Relaxed point defects in Ga4SnSb2Te (I-42m)

Each is one defect in a periodic cell, named by the atoms that it adds and removes. Nearby atoms may have rearranged, and its site needn't be the most stable one. Unless it was free, the lattice is the bulk crystal's, which may come from another functional.

Zn in place of one Ga atom (Ga63Sb32Sn16Te16Zn, charge -1), relaxed in r2SCAN+rVV10:
128
Lattice="12.2619 12.2619 0 -12.2619 12.2619 0 0 12.2619 12.3203" pbc="T T T"
Sn -0.002 6.124 0.002
Te -3.066 9.179 -0.001
Te 3.067 9.178 0.002
Sn -6.148 12.265 0.001
Sn 6.138 12.272 0
Te -9.193 15.321 -0.001
Te -3.075 15.309 0.001
Sn -6.132 18.399 0.011
Te -3.07 21.442 0.004
Te 3.068 21.452 -0.001
Sn -12.204 12.339 0.068
Ga -7.618 16.905 1.535
Ga -1.484 16.921 1.549
Ga -1.458 23.068 1.512
Ga -1.468 4.645 1.579
Ga -4.66 7.606 1.568
Ga 1.478 7.588 1.566
Ga -7.628 10.801 1.579
Ga -1.48 10.783 1.555
Ga 4.659 10.784 1.552
Ga -4.672 13.732 1.568
Ga 1.472 13.734 1.565
Ga 7.622 13.736 1.565
Zn -10.736 13.792 1.577
Ga 4.654 16.921 1.556
Ga -4.657 19.866 1.563
Ga 1.473 19.881 1.563
Sb 0.017 3.051 3.05
Sb -3.063 6.137 3.076
Sb -6.141 9.199 3.07
Sb -0.002 9.192 3.076
Sb -9.208 12.295 3.061
Sb -3.065 12.263 3.083
Sb 3.073 12.263 3.084
Sb -6.151 15.327 3.085
Sb -0.009 15.332 3.081
Sb 6.133 15.33 3.077
Sb -9.193 18.378 3.09
Sb -3.063 18.397 3.088
Sb 3.069 18.404 3.082
Sb -6.133 21.46 3.086
Sb -0.006 21.477 3.076
Sb -3.042 24.528 3.079
Ga -1.585 7.713 4.61
Ga -4.549 10.667 4.596
Ga 1.59 10.666 4.601
Ga -7.723 13.811 4.604
Ga -1.589 13.848 4.614
Ga 4.551 13.852 4.611
Ga -10.713 16.789 4.587
Ga -4.546 16.794 4.593
Ga 1.592 16.807 4.599
Ga 7.73 16.801 4.599
Ga -7.723 19.975 4.604
Ga -1.574 19.988 4.6
Ga 4.546 19.989 4.613
Ga -4.531 22.946 4.588
Ga 1.614 22.953 4.576
Ga -1.566 26.139 4.589
Sn -9.194 15.337 6.133
Sn -3.065 9.204 6.155
Te 0.001 12.246 6.169
Sn -3.068 15.337 6.166
Sn 3.063 15.332 6.166
Te -6.133 18.376 6.159
Te -0.002 18.378 6.164
Te 6.13 18.375 6.159
Sn -9.194 21.461 6.166
Sn -3.067 21.464 6.153
Sn 3.049 21.47 6.155
Te -6.13 24.507 6.162
Te 0.002 24.511 6.155
Te 6.138 24.504 6.175
Sn -3.062 27.582 6.156
Te 0.003 30.646 6.17
Ga -1.599 10.666 7.731
Ga -4.542 13.846 7.719
Ga 1.587 13.854 7.731
Ga -7.73 16.792 7.716
Ga -1.584 16.792 7.735
Ga 4.54 16.8 7.731
Ga -10.686 19.989 7.72
Ga -4.544 19.982 7.711
Ga 1.589 19.981 7.711
Ga 7.718 19.982 7.712
Ga -7.732 22.941 7.733
Ga -1.589 22.935 7.715
Ga 4.537 22.923 7.722
Ga -4.546 26.117 7.711
Ga 1.591 26.119 7.695
Ga -1.598 29.063 7.719
Sb -3.069 12.27 9.246
Sb -6.125 15.332 9.24
Sb -9.201 18.399 9.232
Sb -3.07 18.394 9.239
Sb 3.051 18.393 9.241
Sb 9.189 18.392 9.243
Sb -12.255 21.471 9.25
Sb -6.129 21.462 9.24
Sb 0.002 21.46 9.237
Sb 6.133 21.458 9.247
Sb -3.074 24.525 9.234
Sb 3.057 24.527 9.23
Sb -6.129 27.581 9.245
Sb 0.003 27.591 9.234
Sb 0.001 15.328 9.26
Sb -9.209 24.523 9.258
Ga -1.456 13.7 10.783
Ga -4.649 16.914 10.773
Ga 1.5 16.903 10.782
Ga -7.611 19.871 10.76
Ga -1.47 19.861 10.76
Ga 4.656 19.858 10.758
Ga 1.481 23.043 10.764
Ga 7.616 23.042 10.767
Ga -10.825 23.073 10.8
Ga -4.656 23.051 10.772
Ga -7.622 26.018 10.771
Ga -1.479 25.999 10.753
Ga 4.657 25.994 10.751
Ga -4.661 29.178 10.769
Ga 1.477 29.181 10.762
Ga -1.481 32.137 10.754
Te -3.06 15.318 12.317
Sn -6.131 18.403 12.319
Sn -0.003 24.529 12.317
Te 3.066 27.576 12.318
Sn -0.001 30.669 12.318

Si in place of one Ga atom (Ga23Sb12SiSn6Te6, charge -1), relaxed in r2SCAN+rVV10:
48
Lattice="3.0655 -9.1964 -6.1602 3.0655 9.1964 -6.1602 9.1964 -3.0655 6.1602" pbc="T T T"
Si 6.729 0.617 -9.939
Sb 6.203 -3.008 -9.195
Sb 6.098 3.052 -9.238
Ga 4.633 -4.562 -7.723
Ga 7.848 -1.606 -7.645
Ga 4.512 1.68 -7.619
Te 6.023 -6.236 -6.159
Te 6.163 0.011 -6.166
Te 12.227 -0.01 -6.16
Sn 9.187 3.062 -6.153
Sn 9.225 -3.139 -6.087
Ga 7.642 -4.659 -4.688
Ga 14.021 -4.387 -4.574
Ga 4.554 -1.593 -4.645
Ga 7.709 1.58 -4.584
Ga 4.534 4.572 -4.56
Ga 10.685 -1.63 -4.547
Sb 6.115 -9.182 -3.104
Sb 9.203 -6.145 -3.128
Sb 6.149 -3.086 -3.14
Sb 3.118 0.014 -3.117
Sb 9.221 0.008 -3.077
Sb 6.147 3.096 -3.082
Sb 12.328 -3.025 -3.034
Ga 10.783 -10.71 -1.595
Ga 7.614 -7.573 -1.573
Ga 4.682 -4.66 -1.589
Ga 10.804 -4.667 -1.606
Ga 1.522 -1.465 -1.604
Ga 7.601 -1.489 -1.592
Ga 10.772 1.506 -1.517
Ga 4.627 1.559 -1.547
Ga 7.638 4.648 -1.528
Sn 12.284 -6.154 -0.051
Sn 6.107 0.001 -0.059
Sn 0.119 0.138 -0.111
Te 3.053 -3.083 -0.032
Te 9.189 -3.084 -0.031
Te 9.215 3.092 0.02
Sn 12.207 0.043 0.083
Ga 10.778 -7.606 1.522
Ga 4.636 -1.48 1.51
Ga 7.61 1.475 1.486
Ga 7.599 -4.643 1.56
Ga 10.746 -1.501 1.579
Sb 9.203 0.056 3.045
Sb 9.2 -6.127 3.072
Sb 6.13 -3.037 3.075

Si in place of one Ga atom (Ga63Sb32SiSn16Te16, charge +1), relaxed in r2SCAN+rVV10:
128
Lattice="12.2619 12.2619 0 -12.2619 12.2619 0 0 12.2619 12.3203" pbc="T T T"
Sn -0.001 6.155 0.003
Te -3.062 9.187 0.008
Te 3.062 9.185 0
Sn -6.11 12.266 -0.001
Sn 0 12.27 0.005
Sn 6.122 12.263 -0.001
Te -9.222 15.284 0.032
Te -3.062 15.319 0.001
Te 3.065 15.316 0.008
Te 9.184 15.317 0.005
Sn -0.001 18.393 0
Sn 6.128 18.398 0.009
Te 3.067 21.438 0.003
Te -3.054 21.455 0.008
Sn 0.005 24.53 0.017
Ga -1.482 4.654 1.528
Ga -7.609 10.785 1.527
Ga -4.657 7.607 1.564
Ga 1.471 7.62 1.568
Ga -1.475 10.792 1.555
Ga 4.646 10.784 1.555
Ga -4.64 13.736 1.563
Ga 1.476 13.735 1.564
Ga 7.59 13.732 1.565
Si -10.765 13.762 1.561
Ga -7.598 16.928 1.586
Ga -1.475 16.914 1.557
Ga 4.65 16.915 1.556
Ga -4.662 19.863 1.567
Ga 1.475 19.853 1.566
Ga -1.481 23.045 1.594
Sb 3.063 6.147 3.086
Sb -6.139 9.212 3.088
Sb -0.005 9.207 3.086
Sb 6.118 9.193 3.077
Sb -3.058 12.268 3.087
Sb 3.062 12.26 3.081
Sb 9.173 12.255 3.091
Sb -6.116 15.33 3.081
Sb -0.002 15.327 3.076
Sb 6.12 15.326 3.083
Sb -3.07 18.387 3.079
Sb 3.065 18.389 3.089
Sb 9.204 18.39 3.09
Sb -0.008 21.439 3.088
Sb 3.039 24.534 3.074
Sb 0.004 27.565 3.075
Ga -1.581 7.722 4.612
Ga -4.539 10.683 4.602
Ga 1.59 10.674 4.6
Ga 4.539 13.838 4.604
Ga -7.719 13.885 4.611
Ga -1.583 13.855 4.607
Ga -10.643 16.802 4.605
Ga -4.537 16.804 4.61
Ga 1.578 16.798 4.596
Ga 7.71 16.8 4.593
Ga -7.717 19.985 4.618
Ga -1.603 19.964 4.615
Ga 4.543 19.977 4.603
Ga -4.56 22.913 4.607
Ga 1.558 22.92 4.613
Ga -1.603 26.079 4.623
Sn 3.063 15.33 6.15
Sn -3.067 9.205 6.162
Sn 3.06 9.203 6.163
Te -0.003 12.251 6.161
Sn -3.067 15.326 6.165
Sn 9.196 15.35 6.163
Te -6.133 18.381 6.163
Te -0.005 18.378 6.164
Te 6.13 18.383 6.159
Sn -3.074 21.455 6.163
Sn 3.08 21.469 6.163
Te -6.135 24.508 6.162
Te -0.008 24.507 6.176
Te 6.122 24.52 6.157
Sn 3.06 27.592 6.19
Te 0.003 30.639 6.161
Ga -1.589 10.673 7.726
Ga 1.586 13.848 7.701
Ga -4.542 13.854 7.728
Ga -7.716 16.81 7.733
Ga -1.608 16.81 7.723
Ga 4.535 16.799 7.712
Ga -10.669 19.988 7.728
Ga -4.548 19.976 7.718
Ga 1.576 19.985 7.712
Ga 7.717 19.983 7.711
Ga -7.71 22.915 7.722
Ga -1.604 22.917 7.731
Ga 4.541 22.945 7.732
Ga -4.543 26.1 7.712
Ga 1.579 26.106 7.735
Ga -1.582 29.065 7.733
Sb 3.066 12.257 9.222
Sb -0.004 15.329 9.226
Sb 6.132 15.339 9.24
Sb -3.074 18.397 9.249
Sb 3.069 18.397 9.236
Sb 9.196 18.401 9.237
Sb -6.126 21.454 9.25
Sb -0.003 21.461 9.249
Sb 6.137 21.466 9.238
Sb -3.066 24.523 9.245
Sb 3.062 30.657 9.249
Sb 12.26 21.473 9.259
Sb 3.06 24.526 9.254
Sb 9.207 24.526 9.258
Sb -0.001 27.591 9.256
Sb 6.128 27.593 9.251
Ga 1.443 16.932 10.748
Ga -7.588 25.96 10.736
Ga -1.472 13.763 10.77
Ga -4.661 16.922 10.769
Ga -7.602 19.86 10.759
Ga -1.485 19.873 10.757
Ga 4.654 19.879 10.753
Ga -10.754 23.047 10.774
Ga -4.642 23.035 10.766
Ga 1.472 23.047 10.775
Ga 7.61 23.048 10.772
Ga -1.477 25.994 10.765
Ga 4.649 26.004 10.765
Ga -4.642 29.18 10.766
Ga 1.485 29.173 10.776
Ga -1.474 32.127 10.762
Sn 6.124 18.396 12.308

Si in place of one Ga atom (Ga23Sb12SiSn6Te6, charge +1), relaxed in HSE06:
48
Lattice="3.0655 -9.1964 -6.1602 3.0655 9.1964 -6.1602 9.1964 -3.0655 6.1602" pbc="T T T"
Sn 6.132 -0.002 -12.285
Sb 9.149 0.015 -9.256
Sb 6.15 3.018 -9.256
Sb 6.126 -3.107 -9.229
Ga 4.496 -4.561 -7.713
Ga 7.667 -1.594 -7.712
Ga 4.532 1.542 -7.718
Sn 9.177 -3.076 -6.176
Te 12.225 -0.006 -6.164
Sn 3.073 3.061 -6.173
Te 6.134 6.11 -6.159
Te 6.079 -6.179 -6.099
Te 6.107 -0.015 -6.145
Sn 9.185 3.052 -6.115
Si 4.557 -7.705 -4.596
Ga 7.706 -4.542 -4.567
Ga 4.53 -1.607 -4.578
Ga 10.644 -1.602 -4.593
Ga 7.692 1.562 -4.57
Ga 4.547 4.523 -4.596
Ga 13.84 -4.564 -4.546
Sb 9.199 -6.132 -3.077
Sb 6.126 -3.061 -3.067
Sb 12.235 -3.077 -3.082
Sb 3.059 -0.009 -3.079
Sb 9.194 -0.009 -3.07
Sb 6.116 3.059 -3.064
Sb 12.27 3.066 -3.058
Sb 9.198 6.134 -3.055
Ga 7.589 -7.58 -1.555
Ga 4.651 1.439 -1.556
Ga 10.778 1.475 -1.556
Ga 7.605 4.642 -1.552
Ga 10.782 -10.762 -1.537
Ga 4.683 -4.671 -1.549
Ga 10.764 -4.654 -1.541
Ga 1.497 -1.481 -1.534
Ga 7.61 -1.484 -1.545
Sn 12.25 -6.131 0.008
Te 9.185 -3.07 0.007
Sn 6.146 0.002 0.014
Te 9.205 3.075 0.005
Ga 10.77 -7.624 1.551
Ga 7.612 -4.653 1.586
Ga 4.653 -1.482 1.556
Ga 10.787 -1.493 1.553
Ga 7.617 1.488 1.571
Sb 9.194 -0.014 3.066

Si in place of one Ga atom (Ga23Sb12SiSn6Te6, charge -1), relaxed in HSE06:
48
Lattice="3.0655 -9.1964 -6.1602 3.0655 9.1964 -6.1602 9.1964 -3.0655 6.1602" pbc="T T T"
Si 6.746 0.626 -9.94
Sb 9.169 0.001 -9.258
Sb 6.197 -3.001 -9.207
Sb 6.102 3.041 -9.239
Ga 4.647 -4.562 -7.725
Ga 7.834 -1.614 -7.65
Ga 4.512 1.673 -7.629
Sn 3.093 -3.089 -6.213
Te 6.161 0.011 -6.175
Te 12.235 -0.002 -6.162
Sn 9.193 3.064 -6.158
Te 6.111 6.123 -6.185
Te 6.013 -6.24 -6.15
Sn 9.233 -3.128 -6.086
Ga 7.647 -4.658 -4.694
Ga 14.019 -4.386 -4.57
Ga 4.561 -1.591 -4.64
Ga 7.715 1.574 -4.592
Ga 4.538 4.567 -4.555
Ga 10.696 -1.622 -4.547
Sb 9.197 -6.148 -3.129
Sb 6.149 -3.095 -3.14
Sb 3.119 0.014 -3.109
Sb 9.22 0.005 -3.078
Sb 6.156 3.085 -3.09
Sb 12.327 -3.029 -3.034
Ga 10.781 -10.712 -1.595
Ga 7.607 -7.585 -1.583
Ga 4.671 -4.66 -1.59
Ga 10.797 -4.669 -1.606
Ga 1.515 -1.46 -1.603
Ga 7.595 -1.487 -1.592
Ga 10.764 1.508 -1.522
Ga 4.62 1.571 -1.545
Ga 7.635 4.648 -1.535
Sn 6.1 0.005 -0.057
Sn 0.116 0.14 -0.1
Te 9.193 -3.073 -0.028
Te 9.207 3.092 0.018
Sn 12.211 0.043 0.076
Ga 10.786 -7.61 1.529
Ga 4.634 -1.477 1.52
Ga 7.612 1.471 1.492
Ga 7.606 -4.639 1.563
Ga 10.752 -1.495 1.586
Sb 9.201 -6.13 3.072
Sb 6.13 -3.036 3.075
Sb 9.205 0.055 3.055

Si in place of one Ga atom (Ga23Sb12SiSn6Te6, atomic moments summing to 0.5 μB), relaxed in HSE06:
48
Lattice="3.0655 -9.1964 -6.1602 3.0655 9.1964 -6.1602 9.1964 -3.0655 6.1602" pbc="T T T"
Sn 6.139 0.011 -12.279
Sb 6.124 -3.09 -9.256
Sb 9.127 -0.045 -9.259
Sb 6.095 2.99 -9.264
Ga 4.523 -4.55 -7.733
Ga 7.666 -1.619 -7.693
Ga 4.508 1.539 -7.699
Te 6.094 -6.157 -6.167
Sn 9.179 -3.096 -6.167
Te 12.214 -0.016 -6.167
Sn 9.177 3.043 -6.152
Te 6.13 6.105 -6.18
Te 6.102 -0.022 -6.147
Si 4.576 -7.696 -4.576
Ga 7.706 -4.56 -4.58
Ga 13.845 -4.54 -4.559
Ga 4.524 -1.612 -4.587
Ga 10.646 -1.605 -4.591
Ga 7.707 1.566 -4.581
Ga 4.549 4.534 -4.605
Sb 9.182 -6.159 -3.084
Sb 6.119 -3.081 -3.081
Sb 12.226 -3.088 -3.08
Sb 3.063 -0.009 -3.081
Sb 9.187 -0.015 -3.071
Sb 6.129 3.065 -3.087
Sb 12.259 3.069 -3.066
Sb 9.203 6.128 -3.061
Ga 7.569 -7.619 -1.574
Ga 4.651 -4.694 -1.579
Ga 4.658 1.47 -1.569
Ga 10.777 1.48 -1.556
Ga 7.61 4.647 -1.557
Ga 10.786 -10.762 -1.527
Ga 10.753 -4.676 -1.549
Ga 1.49 -1.471 -1.532
Ga 7.596 -1.492 -1.548
Sn 12.248 -6.152 -0.003
Te 9.181 -3.077 0.001
Sn 6.129 0.003 0.004
Sn 12.25 -0.002 -0.004
Te 9.199 3.073 -0.003
Ga 10.759 -7.629 1.556
Ga 7.601 -4.66 1.572
Ga 4.651 -1.491 1.561
Ga 10.78 -1.489 1.567
Ga 7.619 1.483 1.559
Sb 9.186 -0.008 3.071
